Relaxed structures from a DFT study of these cases:
- HfCl4 adsorbed on a full inhibitor layer of butylphosphonic acid (bound by BuPO3H2 → PC4H10O3* + ½ H2; 5.4 per nm²) on bare W(110)
- the reaction HfCl4 → HfCl3* + Cl* at a full inhibitor layer of butylphosphonic acid (bound by BuPO3H2 → PC4H10O3* + ½ H2; 5.4 per nm²) on bare W(110)
- the reaction [C4H10O3P]H* + HfCl4 → [C4H10O3P]HfCl3* + HCl at a full inhibitor layer of butylphosphonic acid (bound by BuPO3H2 → PC4H10O3* + ½ H2; 5.4 per nm²) on bare W(110)
- HfCl4 adsorbed on a full inhibitor layer of butylphosphonic acid (bound by BuPO3H2 → PC4H10O3* + ½ H2; 5.4 per nm²), less one molecule per cell, on bare W(110)
- the reaction HfCl4 → HfCl3* + Cl* at a full inhibitor layer of butylphosphonic acid (bound by BuPO3H2 → PC4H10O3* + ½ H2; 5.4 per nm²), less one molecule per cell, on bare W(110)

They can include metastable forms and reference structures, such as a clean host or a free molecule. Learned potentials proposed many of the starting structures, and made any amorphous part.

A slab (C28H70O21P7W84), relaxed in r2SCAN+rVV10 with the first 42 atoms held:
210
Lattice="12.9382 0 0 -5.9863 11.47 0 0 0 30" pbc="T T F"
W 3.862 0.273 6
W 11.586 0.819 6
W 6.373 1.365 6
W 1.159 1.912 6
W 8.883 2.458 6
W 3.669 3.004 6
W -1.545 3.55 6
W 6.179 4.096 6
W 0.965 4.643 6
W 8.69 5.189 6
W 3.476 5.735 6
W -1.738 6.281 6
W 5.986 6.827 6
W 0.772 7.374 6
W 8.497 7.92 6
W 3.283 8.466 6
W -1.931 9.012 6
W 5.793 9.558 6
W 0.579 10.104 6
W -4.635 10.651 6
W 3.09 11.197 6
W 0 0 8.235
W 7.724 0.546 8.235
W 2.51 1.092 8.235
W 10.235 1.639 8.235
W 5.021 2.185 8.235
W -0.193 2.731 8.235
W 7.531 3.277 8.235
W 2.317 3.823 8.235
W 10.042 4.37 8.235
W 4.828 4.916 8.235
W -0.386 5.462 8.235
W 7.338 6.008 8.235
W 2.124 6.554 8.235
W -3.09 7.101 8.235
W 4.635 7.647 8.235
W -0.579 8.193 8.235
W 7.145 8.739 8.235
W 1.931 9.285 8.235
W -3.283 9.832 8.235
W 4.441 10.378 8.235
W -0.772 10.924 8.235
W -1.538 3.549 10.433
W 3.862 0.284 10.472
W 11.587 0.825 10.467
W 6.369 1.368 10.482
W 1.157 1.91 10.475
W 8.894 2.458 10.454
W 3.668 3.013 10.493
W 6.178 4.102 10.479
W 0.974 4.639 10.479
W 8.691 5.191 10.471
W 3.483 5.735 10.486
W -1.728 6.285 10.453
W 5.981 6.82 10.484
W 0.786 7.393 10.463
W 8.487 7.908 10.461
W 3.285 8.459 10.476
W -1.936 9.017 10.451
W 5.787 9.551 10.489
W 0.573 10.104 10.463
W -4.647 10.652 10.462
W 3.079 11.181 10.456
W 7.731 0.544 12.636
W 10.241 1.634 12.56
W 7.572 3.27 12.631
W 10.068 4.374 12.634
W -0.4 5.453 12.552
W -3.055 7.114 12.645
W -3.312 9.81 12.588
W -0.789 10.928 12.646
W 0.004 0.028 12.673
W 2.543 1.067 12.667
W 5.053 2.197 12.704
W -0.215 2.733 12.697
W 2.332 3.829 12.663
W 4.848 4.91 12.748
W 7.377 6.002 12.692
W 2.059 6.564 12.676
W 4.6 7.621 12.686
W -0.59 8.188 12.667
W 7.121 8.723 12.688
W 1.933 9.326 12.683
W 4.441 10.377 12.658
O -0.213 2.689 14.845
O 7.674 3.154 14.782
O 7.622 5.989 14.837
O -3.006 7.103 14.847
O 4.46 7.533 14.848
O -0.496 8.166 14.792
O 1.829 9.278 14.804
O -0.97 10.928 14.844
O 6.891 11.431 14.78
O 2.766 0.838 14.891
O 5.279 2.21 14.929
O 9.764 4.567 14.945
O 5.039 5.072 14.882
O 1.602 6.753 14.911
O 7.031 8.859 14.86
O -3.262 9.816 14.877
H 9.054 3.852 15.022
O 4.768 10.092 15.011
H 6.66 0.006 15.149
O 7.363 0.703 15.135
H 2.689 2.578 15.086
O 2.246 3.47 15.084
H -2.938 8.901 15.085
H 4.438 9.147 15.096
P 9.049 5.975 15.336
P 0.945 8.137 15.291
P 6.362 10.132 15.335
P -2.401 11.103 15.329
P 6.708 2.157 15.402
H 0.821 5.623 15.456
P 0.769 3.408 15.707
P 4.655 6.275 15.714
H 2.573 6.212 15.939
O 0.394 4.876 16.022
O 3.344 5.978 16.54
H 6.69 7.035 16.691
H 11.421 0.74 17.073
H 1.155 1.549 17.068
C 9.064 5.893 17.132
C 5.705 6.79 17.08
C 0.921 8.227 17.097
C 6.457 10.315 17.126
C -2.384 11.042 17.127
C 6.903 2.498 17.155
H 6.546 3.528 17.247
H -2.068 4.705 17.167
H 7.991 2.522 17.3
C 0.924 2.596 17.289
H 5.22 7.742 17.329
H 3.06 8.386 17.306
H -2.037 8.911 17.335
H 2.218 9.92 17.313
H -5.476 10.707 17.32
H 8.305 5.147 17.39
H 0.03 8.799 17.375
H -1.388 11.371 17.421
H 2.9 0.324 17.497
H 8.712 6.85 17.529
H 0.782 7.21 17.48
H 4.403 10.861 17.474
H 6.394 9.345 17.623
H -3.701 9.384 17.593
H -0.074 2.608 17.743
H 2.943 3.23 17.714
H -1.84 6.346 17.709
C 2.167 8.892 17.686
C 5.398 11.281 17.655
C -2.535 5.5 17.756
C -2.667 9.69 17.781
H 6.553 0.575 18.068
H 5.174 1.676 18.131
C 6.263 1.624 18.218
C 1.96 3.252 18.2
H 6.424 5.111 18.245
H 1.717 4.314 18.313
C 5.742 5.956 18.355
H 4.754 5.533 18.561
C 11.548 0.117 19.137
H 10.425 1.966 19.08
H 9.597 4.129 19.194
C 10.228 5.027 19.196
C 2.198 8.879 19.212
H 12.526 0.583 19.311
H -0.815 3.983 19.314
H 7.145 7.286 19.3
C -2.408 9.777 19.282
H 3.089 6.908 19.36
H -1.377 10.113 19.443
H 9.462 0.55 19.501
H 2.359 1.559 19.475
C 6.197 6.792 19.548
H 3.068 9.456 19.546
C 10.437 1.027 19.641
C 6.667 2.062 19.622
C 2.051 2.607 19.577
H 1.351 6.913 19.622
H -1.969 7.692 19.626
H 1.315 9.402 19.602
H 7.76 2.108 19.686
H 5.471 7.598 19.713
H -3.049 10.56 19.707
H 5.565 10.649 19.705
H 6.312 3.085 19.79
H 9.675 5.777 19.771
C 2.268 7.476 19.807
C -1.384 4.726 19.878
H -0.764 5.624 19.944
H -3.665 8.115 19.869
H 1.058 2.589 20.04
H 4.023 3.379 20.031
C -2.639 8.465 20.009
C 3.026 3.352 20.478
H 6.524 0.128 20.586
H 2.704 4.387 20.62
H 5.036 1.073 20.654
C 6.126 1.139 20.704
H 10.542 1.27 20.701
H 7.136 5.209 20.69
C 6.364 5.972 20.819
H -1.526 4.341 20.89
H 2.421 7.507 20.888
H 5.432 5.462 21.079
H -2.462 8.558 21.082
H 3.113 2.887 21.462
H 6.395 1.488 21.702
H 6.652 6.595 21.668

A slab (C28H70O21P7W84), relaxed in r2SCAN+rVV10 with the first 42 atoms held:
210
Lattice="12.9382 0 0 -5.9863 11.47 0 0 0 30" pbc="T T F"
W 3.862 0.273 6
W 11.586 0.819 6
W 6.373 1.365 6
W 1.159 1.912 6
W 8.883 2.458 6
W 3.669 3.004 6
W -1.545 3.55 6
W 6.179 4.096 6
W 0.965 4.643 6
W 8.69 5.189 6
W 3.476 5.735 6
W -1.738 6.281 6
W 5.986 6.827 6
W 0.772 7.374 6
W 8.497 7.92 6
W 3.283 8.466 6
W -1.931 9.012 6
W 5.793 9.558 6
W 0.579 10.104 6
W -4.635 10.651 6
W 3.09 11.197 6
W 0 0 8.235
W 7.724 0.546 8.235
W 2.51 1.092 8.235
W 10.235 1.639 8.235
W 5.021 2.185 8.235
W -0.193 2.731 8.235
W 7.531 3.277 8.235
W 2.317 3.823 8.235
W 10.042 4.37 8.235
W 4.828 4.916 8.235
W -0.386 5.462 8.235
W 7.338 6.008 8.235
W 2.124 6.554 8.235
W -3.09 7.101 8.235
W 4.635 7.647 8.235
W -0.579 8.193 8.235
W 7.145 8.739 8.235
W 1.931 9.285 8.235
W -3.283 9.832 8.235
W 4.441 10.378 8.235
W -0.772 10.924 8.235
W -1.54 3.549 10.436
W 3.862 0.283 10.47
W 11.587 0.826 10.47
W 6.373 1.366 10.476
W 1.155 1.909 10.475
W 8.895 2.461 10.46
W 3.666 3.014 10.483
W 6.183 4.1 10.481
W 0.971 4.64 10.479
W 8.692 5.19 10.475
W 3.482 5.737 10.482
W -1.728 6.283 10.455
W 5.981 6.82 10.485
W 0.786 7.394 10.465
W 8.489 7.907 10.459
W 3.286 8.459 10.476
W -1.936 9.016 10.453
W 5.786 9.553 10.489
W 0.571 10.101 10.46
W -4.646 10.652 10.464
W 3.079 11.184 10.458
W 7.731 0.55 12.626
W 10.239 1.637 12.571
W 10.062 4.368 12.642
W -0.4 5.452 12.555
W -3.052 7.115 12.646
W -3.311 9.811 12.591
W -0.786 10.926 12.643
W 0.005 0.029 12.679
W 2.538 1.065 12.663
W 5.045 2.196 12.68
W -0.215 2.731 12.703
W 7.568 3.269 12.655
W 2.331 3.832 12.654
W 4.842 4.916 12.735
W 7.377 6 12.69
W 2.064 6.567 12.676
W 4.606 7.619 12.69
W -0.586 8.187 12.672
W 7.126 8.724 12.683
W 1.938 9.329 12.678
W 4.442 10.378 12.658
O 5.194 2.229 14.81
O 4.976 5.047 14.842
O 7.622 5.994 14.835
O -3.004 7.102 14.837
O -0.472 8.168 14.802
O 7.027 8.846 14.832
O 1.849 9.286 14.787
O 6.891 11.416 14.801
O 2.76 0.847 14.885
O -0.176 2.691 14.852
O 7.595 3.176 14.883
O 1.637 6.768 14.926
O 4.524 7.533 14.886
O -3.257 9.827 14.91
O -0.974 10.934 14.85
O 9.758 4.564 14.953
O 4.754 10.1 14.997
H 2.734 2.601 15.062
O 2.284 3.488 15.053
H 9.058 3.853 15.055
H -2.906 8.919 15.099
H 4.411 9.165 15.108
H 6.548 0.054 15.226
O 7.255 0.749 15.281
P 9.048 5.981 15.336
P 0.971 8.151 15.295
P 6.349 10.11 15.321
P -2.401 11.123 15.338
P 6.575 2.195 15.429
H 0.878 5.647 15.449
P 0.814 3.421 15.695
P 4.69 6.252 15.717
O 0.439 4.888 16.002
H 2.616 6.263 15.979
O 3.388 6.027 16.578
H 6.605 7.216 16.666
H -1.814 5.083 17.012
C 5.911 6.455 17.028
H 11.731 0.743 17.143
H 1.198 1.567 17.077
H 6.481 5.527 17.064
C 9.128 5.916 17.13
C 0.964 8.29 17.1
H 2.216 10.035 17.11
C 6.431 10.167 17.111
C -2.378 11.115 17.145
C 6.284 2.504 17.176
H 5.961 3.551 17.212
C 1.002 2.624 17.282
H 7.493 10.296 17.35
H 4.591 0.021 17.448
H 5.391 1.925 17.433
H 8.508 5.063 17.431
H 3.078 8.543 17.414
H 0.032 8.799 17.364
H 2.871 0.377 17.485
H 8.653 6.808 17.546
H 0.91 7.283 17.527
H -1.877 9.041 17.498
H 6.129 9.199 17.516
H -3.592 9.358 17.503
C 2.155 9.083 17.646
H 3.054 3.192 17.659
C -2.39 5.737 17.67
H -1.867 6.7 17.658
H 4.545 11.051 17.661
C 5.61 11.296 17.729
H 0.022 2.672 17.768
C -2.628 9.769 17.822
H 8.299 2.776 17.934
H 7.644 1.171 18.192
C 7.382 2.236 18.198
C 2.077 3.28 18.15
H 1.882 4.356 18.207
C 5.357 6.794 18.409
H 4.727 7.689 18.357
H 4.693 5.992 18.749
H 10.089 4.151 19.029
H -0.332 4.504 19.016
C -2.397 5.149 19.077
H 7.099 7.847 19.108
C 2.071 9.342 19.149
C 11.987 0.071 19.18
H 0.111 0.343 19.225
H 11.248 2.105 19.296
C -2.605 9.912 19.339
C 6.454 7.024 19.442
H 2.942 9.94 19.446
H 1.19 9.965 19.357
H 2.496 1.666 19.52
H 7.1 6.139 19.496
C 2.152 2.707 19.56
C 6.9 2.656 19.585
H 6.668 3.728 19.565
H -1.68 10.419 19.638
H -3.426 10.573 19.642
C -1.004 5.053 19.679
H 9.891 5.742 19.731
H 5.903 10.604 19.744
H 10.086 0.883 19.794
C 11.142 1.154 19.828
H 5.948 2.15 19.786
H -0.57 6.045 19.823
H 2.847 7.413 19.767
H 1.091 7.518 19.811
H -1.862 7.941 19.827
H -3.621 8.046 19.766
H 1.147 2.679 19.997
H 4.072 3.61 20.004
C 2.01 8.077 19.997
C -2.715 8.581 20.063
C 3.076 3.531 20.447
H 8.83 2.864 20.561
H -1.012 4.549 20.649
H 2.689 4.547 20.564
C 7.873 2.362 20.716
H 8.07 1.29 20.794
C 5.893 7.341 20.821
H 5.265 8.236 20.789
H 11.413 1.324 20.872
H 2.045 8.307 21.063
H -2.745 8.711 21.147
H 5.271 6.519 21.186
H 3.184 3.094 21.442
H 6.686 7.514 21.551
H 7.472 2.696 21.675

A slab (C28H70O21P7W84), relaxed in r2SCAN+rVV10 with the first 42 atoms held:
210
Lattice="12.9382 0 0 -5.9863 11.47 0 0 0 30" pbc="T T F"
W 3.862 0.273 6
W 11.586 0.819 6
W 6.373 1.365 6
W 1.159 1.912 6
W 8.883 2.458 6
W 3.669 3.004 6
W -1.545 3.55 6
W 6.179 4.096 6
W 0.965 4.643 6
W 8.69 5.189 6
W 3.476 5.735 6
W -1.738 6.281 6
W 5.986 6.827 6
W 0.772 7.374 6
W 8.497 7.92 6
W 3.283 8.466 6
W -1.931 9.012 6
W 5.793 9.558 6
W 0.579 10.104 6
W -4.635 10.651 6
W 3.09 11.197 6
W 0 0 8.235
W 7.724 0.546 8.235
W 2.51 1.092 8.235
W 10.235 1.639 8.235
W 5.021 2.185 8.235
W -0.193 2.731 8.235
W 7.531 3.277 8.235
W 2.317 3.823 8.235
W 10.042 4.37 8.235
W 4.828 4.916 8.235
W -0.386 5.462 8.235
W 7.338 6.008 8.235
W 2.124 6.554 8.235
W -3.09 7.101 8.235
W 4.635 7.647 8.235
W -0.579 8.193 8.235
W 7.145 8.739 8.235
W 1.931 9.285 8.235
W -3.283 9.832 8.235
W 4.441 10.378 8.235
W -0.772 10.924 8.235
W 0.768 7.364 10.446
W -1.937 9.023 10.44
W 0.574 10.101 10.449
W 3.865 0.287 10.481
W 11.588 0.824 10.473
W 6.382 1.371 10.483
W 1.156 1.909 10.484
W 8.903 2.466 10.462
W 3.674 3.013 10.488
W -1.531 3.556 10.465
W 6.183 4.093 10.49
W 0.982 4.647 10.483
W 8.687 5.178 10.484
W 3.487 5.738 10.476
W -1.736 6.281 10.463
W 5.976 6.815 10.49
W 8.482 7.906 10.453
W 3.274 8.459 10.467
W 5.783 9.549 10.487
W -4.654 10.656 10.459
W 3.088 11.2 10.451
W 7.755 0.524 12.614
W 10.27 1.64 12.592
W 2.314 3.855 12.638
W -0.418 5.474 12.63
W -3.087 7.124 12.611
W -0.587 8.231 12.632
W 1.927 9.303 12.559
W -3.32 9.811 12.566
W 4.43 10.367 12.65
W 0.012 0.032 12.696
W 2.56 1.04 12.684
W 5.048 2.192 12.7
W -0.187 2.715 12.661
W 7.583 3.24 12.709
W 10.056 4.354 12.669
W 7.381 5.975 12.685
W 2.062 6.586 12.679
W 4.593 7.624 12.724
W 7.096 8.733 12.673
W -0.755 10.932 12.668
W 4.814 4.895 12.752
O 1.279 3.093 14.501
O -0.503 8.245 14.728
O 7.562 3.121 14.823
O 4.991 5.031 14.836
O 7.661 5.903 14.83
O 1.714 6.919 14.771
O 4.573 7.518 14.8
O 6.916 8.874 14.819
O -3.284 9.731 14.787
O -0.988 10.887 14.847
O 2.767 0.731 14.877
O 5.139 2.247 14.875
O -3.091 7.244 14.863
O 6.939 11.432 14.868
O 9.995 4.754 14.995
O -0.46 5.709 15.027
H -3.092 8.759 15.02
O 4.706 10.243 15.005
H 4.385 11.173 15.013
H -1.987 5.052 15.081
P 0.267 7.068 15.293
P -2.437 10.982 15.308
H 6.353 0.134 15.378
P 9.061 6.035 15.36
P 6.308 10.149 15.354
P 6.529 2.268 15.52
O 7.079 0.778 15.611
H 3.805 2.815 15.631
P 4.668 6.268 15.669
H 2.587 6.333 15.835
H 0.372 4.862 15.938
P 1.619 3.135 15.981
O 3.137 3.169 16.292
O 3.337 6.098 16.468
O 1.029 4.438 16.598
H 1.252 0.91 16.66
H -0.203 1.873 16.684
H 6.464 7.328 16.715
H 2.103 8.814 16.736
C 0.854 1.871 16.971
H 6.489 5.632 17.025
C 5.832 6.494 17.019
C 0.496 7.382 17.047
H 0.528 9.541 16.996
H 6.241 3.933 17.106
C 6.29 9.977 17.143
C -2.488 10.682 17.081
C 6.37 2.856 17.204
C 9.004 6.004 17.152
H -2.036 9.687 17.198
C 1.181 8.722 17.321
H 5.802 9.011 17.29
H -3.545 10.58 17.348
H 8.592 5.024 17.415
H -1.825 5.617 17.489
H 1.084 6.566 17.471
H 8.277 6.752 17.467
H -0.471 7.371 17.541
H 7.33 9.849 17.468
H 5.433 2.484 17.621
H 8.492 2.758 17.642
H 4.568 11.196 17.617
H 5.239 0.296 17.718
H -2.328 7.292 17.673
H 3.735 1.2 17.853
C -2.624 6.258 17.877
C 4.182 0.211 17.996
H 12.086 0.486 17.999
C 5.573 11.004 18.012
C 7.537 2.522 18.13
H 7.558 1.444 18.316
C 5.204 6.698 18.397
H 4.468 7.51 18.362
C 1.032 2.145 18.477
H -0.152 3.936 18.565
H 2.699 10.636 18.591
H 2 2.627 18.662
H 4.63 5.804 18.664
C 1.494 8.851 18.809
H 1.078 1.183 19.003
H -1.033 2.478 18.978
C -0.072 2.992 19.106
H 2.293 8.145 19.064
H 1.034 10.94 19.066
H 6.766 7.915 19.245
C 1.879 10.264 19.21
H 7.595 4.343 19.258
C -2.753 6.059 19.385
H 0.621 8.536 19.392
C 5.47 10.498 19.45
C 7.429 3.28 19.45
H 6.994 6.198 19.475
C 6.235 6.985 19.481
H 4.819 9.617 19.462
C -1.914 11.274 19.462
H 10.003 4.998 19.588
H -1.396 10.318 19.606
H 9.299 6.596 19.742
H -2.968 11.09 19.704
H 6.402 3.206 19.825
H -0.618 6.053 19.792
H 6.457 10.147 19.774
H -1.399 7.616 20.036
H 10.019 0.522 20.07
H 9.429 2.814 20.15
H 5.694 1.045 20.19
C -1.53 6.537 20.152
H 4.102 1.8 20.303
H 2.186 10.326 20.256
C 10.943 0.07 20.429
C 4.64 0.853 20.407
C 8.399 2.795 20.515
H 11.67 0.872 20.565
C 0.186 3.258 20.582
H 1.072 3.887 20.713
H 8.178 1.765 20.806
C 5.618 7.075 20.87
H 4.856 7.858 20.915
H 0.361 2.328 21.13
H -0.656 3.768 21.054
H 5.135 6.131 21.137
H -1.619 6.328 21.22
H 4.566 0.539 21.45
H 8.353 3.414 21.414
H 4.757 11.103 21.41
H 6.37 7.295 21.632

A slab (C28Cl4H70HfO21P7W84), relaxed in r2SCAN+rVV10 with the first 42 atoms held:
215
Lattice="12.9382 0 0 -5.9863 11.47 0 0 0 32.5" pbc="T T F"
W 3.862 0.273 6
W 11.586 0.819 6
W 6.373 1.365 6
W 1.159 1.912 6
W 8.883 2.458 6
W 3.669 3.004 6
W -1.545 3.55 6
W 6.179 4.096 6
W 0.965 4.643 6
W 8.69 5.189 6
W 3.476 5.735 6
W -1.738 6.281 6
W 5.986 6.827 6
W 0.772 7.374 6
W 8.497 7.92 6
W 3.283 8.466 6
W -1.931 9.012 6
W 5.793 9.558 6
W 0.579 10.104 6
W -4.635 10.651 6
W 3.09 11.197 6
W 0 0 8.235
W 7.724 0.546 8.235
W 2.51 1.092 8.235
W 10.235 1.639 8.235
W 5.021 2.185 8.235
W -0.193 2.731 8.235
W 7.531 3.277 8.235
W 2.317 3.823 8.235
W 10.042 4.37 8.235
W 4.828 4.916 8.235
W -0.386 5.462 8.235
W 7.338 6.008 8.235
W 2.124 6.554 8.235
W -3.09 7.101 8.235
W 4.635 7.647 8.235
W -0.579 8.193 8.235
W 7.145 8.739 8.235
W 1.931 9.285 8.235
W -3.283 9.832 8.235
W 4.441 10.378 8.235
W -0.772 10.924 8.235
W 0.775 7.372 10.45
W 8.485 7.904 10.44
W -1.937 9.027 10.427
W -4.646 10.656 10.449
W 3.871 0.297 10.476
W 11.59 0.829 10.482
W 6.376 1.357 10.484
W 1.151 1.916 10.477
W 8.878 2.454 10.485
W 3.672 3.012 10.492
W -1.545 3.55 10.486
W 6.178 4.082 10.487
W 0.97 4.645 10.489
W 8.693 5.185 10.47
W 3.483 5.732 10.467
W -1.73 6.285 10.451
W 5.981 6.803 10.477
W 3.285 8.448 10.456
W 5.787 9.549 10.472
W 0.582 10.11 10.453
W 3.096 11.207 10.486
W 7.555 3.219 12.645
W 2.306 3.875 12.624
W -0.457 5.488 12.626
W -3.085 7.143 12.591
W -0.602 8.247 12.619
W 7.135 8.695 12.643
W 1.912 9.273 12.579
W -3.312 9.822 12.561
W 4.5 10.352 12.638
W -0.788 10.957 12.644
W 7.805 0.533 12.729
W 2.546 1.053 12.661
W 10.259 1.621 12.721
W 5.054 2.215 12.732
W -0.187 2.756 12.721
W 9.998 4.385 12.654
W 7.369 5.961 12.674
W 2.048 6.589 12.701
W 4.598 7.607 12.666
W -5.94 11.455 12.654
W 4.813 4.899 12.751
O 1.274 3.16 14.486
O -0.551 8.272 14.674
Cl 1.857 10.314 14.732
O 2.693 0.81 14.766
O 4.976 5.086 14.816
O 7.64 5.954 14.838
O 1.614 6.853 14.786
O -3.096 7.322 14.793
O 4.557 7.565 14.824
O 7.082 8.735 14.758
O -3.309 9.81 14.845
O -1.058 10.951 14.828
O -5.875 11.282 14.806
Cl 11.582 2.087 14.876
O 5.003 2.389 14.927
H -3.046 8.854 15.047
O 4.879 10.074 14.968
O 9.939 4.864 15.076
O -0.611 5.783 15.064
H 4.498 9.155 15.097
H -2.016 5.16 15.186
P 0.185 7.113 15.323
P 6.457 10.004 15.321
P -2.497 11.106 15.303
Hf 9.258 2.644 15.401
P 9.01 6.206 15.391
H 3.689 2.985 15.535
O 7.313 3.118 15.689
P 4.637 6.291 15.681
H 5.964 0.234 15.759
H 2.526 6.324 15.82
H 0.211 4.931 15.913
P 1.538 3.252 15.988
P 6.021 2.363 16.061
O 3.057 3.304 16.249
O 3.298 6.122 16.444
O 6.29 0.881 16.452
O 0.933 4.569 16.536
Cl 9.163 0.662 16.694
H 6.48 7.206 16.756
H 1.1 8.531 16.811
H 1.036 1.069 16.894
H 6.369 5.505 17.05
C 5.784 6.424 17.046
C 0.406 7.701 17.014
C 6.521 9.825 17.104
C -2.628 11.272 17.085
H 3.491 0.878 17.224
C 0.869 2.101 17.184
H -0.207 2.277 17.224
C 8.935 6.386 17.164
H 8.269 7.237 17.327
H -0.537 8.188 17.263
H 5.922 8.931 17.287
H 7.553 9.541 17.34
H -3.686 11.087 17.297
H 11.573 0.302 17.416
H 5.045 4.021 17.513
H 8.411 5.499 17.527
C 5.476 3.031 17.633
Cl 10.245 3.429 17.615
H -1.965 5.864 17.678
H -2.335 7.583 17.8
H 1.78 6.295 17.93
H -0.707 10.625 17.85
H 4.659 2.39 17.971
C -2.73 6.581 17.977
C 6.003 10.954 18.005
H -2.007 9.459 18.087
C -1.767 10.526 18.095
C 0.917 6.894 18.203
H 7.349 3.782 18.419
C 5.158 6.685 18.417
H 4.514 7.571 18.384
H 4.089 10.083 18.393
C 1.496 2.503 18.541
H 0.15 6.193 18.538
H 2.521 2.132 18.607
H 7.159 2.063 18.607
H 1.573 3.594 18.581
H 6.839 11.367 18.567
C 6.611 3.01 18.661
H 4.49 5.857 18.674
H 2.11 8.495 18.987
C 4.936 10.46 18.977
H 6.838 7.722 19.274
C 1.316 7.826 19.342
H 10.094 0.947 19.382
H 4.143 0.7 19.468
H 6.886 5.988 19.49
C -3.059 6.395 19.459
C 6.212 6.851 19.505
H 5.332 9.609 19.544
C -2.039 11.092 19.489
H 9.292 5.477 19.556
H 0.477 8.476 19.608
H -0.338 2.319 19.653
H -3.108 10.986 19.714
C 0.72 2.067 19.778
H -3.706 7.216 19.791
C 10.444 0.072 19.934
H 0.77 0.981 19.899
C 6.09 3.218 20.078
H 5.469 4.119 20.11
H -1.256 5.402 20.106
H 5.427 2.385 20.34
H 2.629 6.405 20.311
H -1.192 7.159 20.27
C -1.843 6.288 20.362
H -0.143 10.586 20.406
H 11.249 0.393 20.6
C 1.795 7.062 20.568
C -1.211 10.457 20.594
H 3.636 11.18 20.557
H -1.411 9.386 20.674
H 7.857 4.18 20.886
C 5.613 7.007 20.895
H 4.935 7.863 20.941
C 1.28 2.73 21.03
H 1.202 3.818 20.961
H 0.998 6.436 20.977
H 7.847 2.43 21.072
C 7.215 3.321 21.098
H 2.338 2.485 21.163
H 5.037 6.122 21.176
H -2.138 6.201 21.41
H 2.132 7.734 21.36
H 6.389 7.152 21.649
H -1.438 10.908 21.562
H 0.747 2.41 21.927
H 6.829 3.434 22.112
